Relaxed structures from a DFT study of Re on Ru's site at the basal ⟨a⟩ edge dislocation in Ru (P63/mmc)

They can include metastable forms and reference structures, such as a clean host or a free molecule. Learned potentials proposed many of the starting structures, and made any amorphous part.

The defect in the perfect supercell (ReRu255), relaxed in PBEsol with the first 18 atoms held:
256
Lattice="21.528 0 0 10.764 16.9908 0 0 0 9.3219" pbc="T T T"
Ru 9.419 6.372 0.775
Ru 12.11 6.372 0.775
Ru 20.183 10.619 0.775
Ru 22.874 10.619 0.775
Ru 10.764 0 1.555
Ru 10.764 4.248 1.555
Ru 21.528 12.743 1.555
Ru 10.764 2.124 3.106
Ru 21.528 14.867 3.106
Ru 9.419 6.372 5.436
Ru 12.11 6.372 5.436
Ru 20.183 10.619 5.436
Ru 22.874 10.619 5.436
Ru 10.764 0 6.216
Ru 10.764 4.248 6.216
Ru 21.528 12.743 6.216
Ru 10.764 2.124 7.767
Ru 21.528 14.867 7.767
Ru 1.349 2.124 0.772
Ru 4.038 2.126 0.774
Ru 6.73 2.125 0.774
Ru 9.418 2.125 0.775
Ru 12.11 2.124 0.776
Ru 14.798 2.125 0.774
Ru 17.491 2.125 0.775
Ru 20.18 2.124 0.773
Ru 4.038 6.373 0.774
Ru 6.729 6.372 0.774
Ru 14.801 6.372 0.775
Ru 17.491 6.373 0.774
Ru 20.183 6.372 0.775
Ru 22.874 6.372 0.775
Ru 6.727 10.619 0.774
Ru 9.419 10.62 0.775
Ru 12.11 10.619 0.775
Ru 14.802 10.619 0.775
Ru 17.492 10.619 0.775
Ru 25.565 10.62 0.775
Ru 9.417 14.868 0.773
Ru 12.114 14.869 0.773
Ru 14.803 14.867 0.775
Ru 17.494 14.867 0.774
Ru 20.182 14.867 0.775
Ru 22.874 14.867 0.775
Ru 25.562 14.867 0.774
Ru 28.255 14.867 0.775
Re 0.001 0 1.555
Ru 2.696 0.001 1.559
Ru 5.39 0.001 1.554
Ru 8.073 0 1.555
Ru 13.457 0 1.555
Ru 16.14 0 1.555
Ru 18.835 0 1.56
Ru 5.385 4.249 1.555
Ru 8.074 4.248 1.555
Ru 13.456 4.248 1.555
Ru 16.145 4.248 1.555
Ru 21.529 4.244 1.554
Ru 2.694 4.252 1.557
Ru 18.837 4.252 1.557
Ru 5.383 8.496 1.555
Ru 8.074 8.496 1.555
Ru 10.765 8.496 1.555
Ru 13.456 8.496 1.555
Ru 16.147 8.496 1.555
Ru 18.838 8.495 1.555
Ru 21.529 8.495 1.555
Ru 24.22 8.495 1.555
Ru 8.072 12.739 1.558
Ru 10.766 12.747 1.555
Ru 13.458 12.739 1.557
Ru 16.149 12.743 1.555
Ru 18.838 12.743 1.555
Ru 24.22 12.743 1.555
Ru 26.909 12.743 1.555
Ru 2.693 2.127 3.104
Ru 5.383 2.124 3.105
Ru 8.074 2.125 3.105
Ru 13.455 2.125 3.106
Ru 16.146 2.124 3.106
Ru 18.836 2.127 3.106
Ru 21.529 2.123 3.107
Ru 5.383 6.372 3.105
Ru 8.074 6.372 3.105
Ru 10.765 6.373 3.105
Ru 13.455 6.372 3.106
Ru 16.146 6.372 3.105
Ru 18.837 6.373 3.105
Ru 21.529 6.372 3.105
Ru 24.22 6.373 3.105
Ru 8.074 10.618 3.105
Ru 10.765 10.62 3.105
Ru 13.456 10.618 3.105
Ru 16.147 10.62 3.106
Ru 18.838 10.62 3.105
Ru 21.528 10.619 3.105
Ru 24.219 10.62 3.105
Ru 26.91 10.62 3.105
Ru 10.765 14.869 3.109
Ru 13.457 14.866 3.105
Ru 16.147 14.868 3.105
Ru 18.838 14.867 3.106
Ru 24.219 14.867 3.106
Ru 26.91 14.868 3.106
Ru 29.6 14.865 3.106
Ru 1.354 0.001 3.884
Ru 4.037 0.001 3.886
Ru 6.73 0 3.886
Ru 9.42 0 3.886
Ru 12.11 0 3.886
Ru 14.8 0 3.886
Ru 17.493 0 3.887
Ru 20.177 0 3.884
Ru 4.038 4.249 3.885
Ru 6.729 4.248 3.885
Ru 9.42 4.248 3.886
Ru 12.11 4.248 3.886
Ru 14.801 4.248 3.886
Ru 17.492 4.249 3.886
Ru 20.181 4.252 3.885
Ru 22.878 4.252 3.885
Ru 6.729 8.496 3.886
Ru 9.419 8.496 3.885
Ru 12.111 8.496 3.885
Ru 14.802 8.495 3.886
Ru 17.492 8.496 3.886
Ru 20.183 8.495 3.885
Ru 22.875 8.496 3.885
Ru 25.566 8.496 3.886
Ru 9.416 12.739 3.885
Ru 12.114 12.739 3.885
Ru 14.802 12.743 3.886
Ru 17.493 12.743 3.886
Ru 20.184 12.743 3.886
Ru 22.874 12.743 3.886
Ru 25.565 12.744 3.886
Ru 28.256 12.743 3.886
Ru 1.347 2.125 5.435
Ru 4.039 2.125 5.435
Ru 6.729 2.124 5.436
Ru 9.419 2.124 5.436
Ru 12.109 2.124 5.436
Ru 14.799 2.124 5.436
Ru 17.49 2.125 5.435
Ru 20.182 2.125 5.435
Ru 4.038 6.373 5.436
Ru 6.728 6.372 5.435
Ru 14.801 6.372 5.436
Ru 17.491 6.372 5.436
Ru 20.183 6.373 5.436
Ru 22.875 6.374 5.436
Ru 6.728 10.619 5.436
Ru 9.419 10.618 5.436
Ru 12.111 10.618 5.436
Ru 14.801 10.619 5.436
Ru 17.492 10.62 5.436
Ru 25.565 10.62 5.436
Ru 9.418 14.867 5.435
Ru 12.111 14.867 5.435
Ru 14.804 14.867 5.435
Ru 17.493 14.867 5.436
Ru 20.183 14.867 5.436
Ru 22.873 14.867 5.436
Ru 25.564 14.867 5.436
Ru 28.254 14.867 5.435
Ru 0.001 0 6.215
Ru 2.698 0 6.217
Ru 5.386 0 6.216
Ru 8.075 0 6.216
Ru 13.454 0 6.216
Ru 16.144 0 6.216
Ru 18.832 0 6.217
Ru 2.693 4.249 6.215
Ru 5.383 4.248 6.216
Ru 8.074 4.248 6.216
Ru 13.455 4.248 6.216
Ru 16.146 4.248 6.216
Ru 18.837 4.249 6.216
Ru 21.529 4.25 6.215
Ru 5.383 8.496 6.216
Ru 8.074 8.495 6.216
Ru 10.765 8.495 6.216
Ru 13.456 8.495 6.216
Ru 16.147 8.496 6.216
Ru 18.838 8.496 6.216
Ru 21.529 8.496 6.216
Ru 24.22 8.496 6.216
Ru 8.073 12.743 6.216
Ru 10.765 12.741 6.215
Ru 13.457 12.742 6.216
Ru 16.148 12.743 6.216
Ru 18.839 12.743 6.216
Ru 24.219 12.743 6.216
Ru 26.911 12.744 6.216
Ru 2.692 2.126 7.766
Ru 5.382 2.125 7.766
Ru 8.073 2.124 7.766
Ru 13.455 2.124 7.766
Ru 16.147 2.125 7.767
Ru 18.837 2.126 7.767
Ru 21.529 2.126 7.763
Ru 5.383 6.372 7.766
Ru 8.074 6.372 7.766
Ru 10.764 6.372 7.766
Ru 13.455 6.372 7.766
Ru 16.146 6.372 7.766
Ru 18.837 6.373 7.766
Ru 21.529 6.374 7.766
Ru 24.22 6.374 7.765
Ru 8.073 10.618 7.766
Ru 10.765 10.618 7.766
Ru 13.456 10.618 7.766
Ru 16.147 10.62 7.766
Ru 18.838 10.62 7.766
Ru 21.529 10.62 7.766
Ru 24.219 10.62 7.766
Ru 26.911 10.62 7.766
Ru 10.765 14.866 7.764
Ru 13.456 14.866 7.767
Ru 16.146 14.867 7.767
Ru 18.837 14.867 7.766
Ru 24.219 14.867 7.766
Ru 26.911 14.867 7.767
Ru 29.601 14.866 7.767
Ru 1.344 0 8.54
Ru 4.037 0.001 8.545
Ru 6.73 0 8.547
Ru 9.42 0 8.547
Ru 12.11 0 8.547
Ru 14.8 0 8.547
Ru 17.494 0 8.545
Ru 20.186 0.001 8.541
Ru 4.038 4.25 8.546
Ru 6.729 4.248 8.546
Ru 9.419 4.248 8.547
Ru 12.11 4.248 8.547
Ru 14.801 4.248 8.547
Ru 17.493 4.249 8.546
Ru 20.185 4.252 8.543
Ru 22.873 4.252 8.543
Ru 6.729 8.495 8.546
Ru 9.42 8.496 8.546
Ru 12.111 8.496 8.546
Ru 14.802 8.495 8.547
Ru 17.492 8.496 8.547
Ru 20.184 8.495 8.546
Ru 22.875 8.496 8.546
Ru 25.566 8.496 8.546
Ru 9.421 12.739 8.543
Ru 12.109 12.74 8.544
Ru 14.802 12.742 8.547
Ru 17.493 12.743 8.547
Ru 20.184 12.743 8.547
Ru 22.874 12.743 8.547
Ru 25.566 12.743 8.547
Ru 28.257 12.742 8.546
